Relaxed structures: La2Mo2C3

In La2Mo2C3, every Mo atom was replaced by Cr, Nb, Ta or W. Each began in the structure of La2Mo2C3, and the atoms and the lattice relaxed within its symmetry.

La2Mo2C3 (C2/m), relaxed in optPBE-vdW (VASP):
{"group": "C2/m", "cell": {"a": 12.461, "b": 3.491, "c": 6.021, "beta": 116.73}, "sites": [["C", "2a", 0, 0, 0], ["C", "4i", 0.2474, 0.5, 0.2789], ["La", "4i", 0.1035, 0.5, 0.8057], ["Mo", "4i", 0.1618, 0, 0.3193]]}

La2Cr2C3 (C2/m), relaxed in r2SCAN (VASP):
{"group": "C2/m", "cell": {"a": 10.428, "b": 3.51, "c": 6.669, "beta": 121.99}, "sites": [["C", "2a", 0, 0, 0], ["C", "4i", 0.2034, 0, 0.7819], ["Cr", "4i", 0.2007, 0, 0.0789], ["La", "4i", 0.0724, 0.5, 0.3327]]}

La2Cr2C3 (C2/m), relaxed in PBEsol (VASP):
{"group": "C2/m", "cell": {"a": 10.304, "b": 3.467, "c": 6.607, "beta": 122.15}, "sites": [["C", "2a", 0, 0, 0], ["C", "4i", 0.201, 0, 0.7793], ["Cr", "4i", 0.2016, 0, 0.0806], ["La", "4i", 0.0717, 0.5, 0.3347]]}

La2Cr2C3 (C2/m), relaxed in optPBE-vdW (VASP):
{"group": "C2/m", "cell": {"a": 10.479, "b": 3.525, "c": 6.695, "beta": 122.22}, "sites": [["C", "2a", 0, 0, 0], ["C", "4i", 0.2023, 0, 0.7801], ["Cr", "4i", 0.201, 0, 0.0799], ["La", "4i", 0.0722, 0.5, 0.3332]]}

La2Nb2C3 (C2/m), relaxed in PBEsol (VASP):
{"group": "C2/m", "cell": {"a": 12.591, "b": 3.462, "c": 6.007, "beta": 114.25}, "sites": [["C", "2a", 0, 0, 0], ["C", "4i", 0.247, 0.5, 0.2793], ["La", "4i", 0.1035, 0.5, 0.8094], ["Nb", "4i", 0.1573, 0, 0.3197]]}

La2Nb2C3 (C2/m), relaxed in optPBE-vdW (VASP):
{"group": "C2/m", "cell": {"a": 12.677, "b": 3.522, "c": 6.111, "beta": 113.86}, "sites": [["C", "2a", 0, 0, 0], ["C", "4i", 0.2453, 0.5, 0.2807], ["La", "4i", 0.1042, 0.5, 0.8126], ["Nb", "4i", 0.1564, 0, 0.3209]]}

La2Ta2C3 (C2/m), relaxed in PBEsol (VASP):
{"group": "C2/m", "cell": {"a": 12.629, "b": 3.451, "c": 6.013, "beta": 114.43}, "sites": [["C", "2a", 0, 0, 0], ["C", "4i", 0.246, 0.5, 0.2807], ["La", "4i", 0.1034, 0.5, 0.8079], ["Ta", "4i", 0.1564, 0, 0.3196]]}

La2Ta2C3 (C2/m), relaxed in optPBE-vdW (VASP):
{"group": "C2/m", "cell": {"a": 12.747, "b": 3.507, "c": 6.103, "beta": 114.24}, "sites": [["C", "2a", 0, 0, 0], ["C", "4i", 0.2443, 0.5, 0.2819], ["La", "4i", 0.1035, 0.5, 0.8088], ["Ta", "4i", 0.1556, 0, 0.3202]]}

La2W2C3 (C2/m), relaxed in r2SCAN (VASP):
{"group": "C2/m", "cell": {"a": 12.561, "b": 3.439, "c": 6.02, "beta": 117.23}, "sites": [["C", "2a", 0, 0, 0], ["C", "4i", 0.2453, 0.5, 0.2782], ["La", "4i", 0.1043, 0.5, 0.8027], ["W", "4i", 0.1598, 0, 0.3196]]}

La2W2C3 (C2/m), relaxed in PBEsol (VASP):
{"group": "C2/m", "cell": {"a": 12.464, "b": 3.395, "c": 5.952, "beta": 116.95}, "sites": [["C", "2a", 0, 0, 0], ["C", "4i", 0.2465, 0.5, 0.2757], ["La", "4i", 0.1042, 0.5, 0.8014], ["W", "4i", 0.1599, 0, 0.3198]]}

La2W2C3 (C2/m), relaxed in optPBE-vdW (VASP):
{"group": "C2/m", "cell": {"a": 12.569, "b": 3.455, "c": 6.037, "beta": 116.8}, "sites": [["C", "2a", 0, 0, 0], ["C", "4i", 0.2455, 0.5, 0.277], ["La", "4i", 0.1046, 0.5, 0.8033], ["W", "4i", 0.1594, 0, 0.3201]]}

La2Cr2C3 (C2/m), held on the lattice of La2Mo2C3, relaxed in r2SCAN (VASP):
{"group": "C2/m", "cell": {"a": 12.453, "b": 3.481, "c": 6.004, "beta": 117.12}, "sites": [["C", "2a", 0, 0, 0], ["C", "4i", 0.2438, 0.5, 0.303], ["Cr", "4i", 0.1716, 0, 0.3273], ["La", "4i", 0.098, 0.5, 0.8241]]}

La2Cr2C3 (C2/m), held on the lattice of La2Mo2C3, relaxed in PBEsol (VASP):
{"group": "C2/m", "cell": {"a": 12.369, "b": 3.425, "c": 5.933, "beta": 117.0}, "sites": [["C", "2a", 0, 0, 0], ["C", "4i", 0.2446, 0.5, 0.3001], ["Cr", "4i", 0.1691, 0, 0.3244], ["La", "4i", 0.1007, 0.5, 0.8189]]}

La2Cr2C3 (C2/m), held on the lattice of La2Mo2C3, relaxed in optPBE-vdW (VASP):
{"group": "C2/m", "cell": {"a": 12.462, "b": 3.492, "c": 6.022, "beta": 116.74}, "sites": [["C", "2a", 0, 0, 0], ["C", "4i", 0.2442, 0.5, 0.3014], ["Cr", "4i", 0.1698, 0, 0.3263], ["La", "4i", 0.0999, 0.5, 0.8218]]}
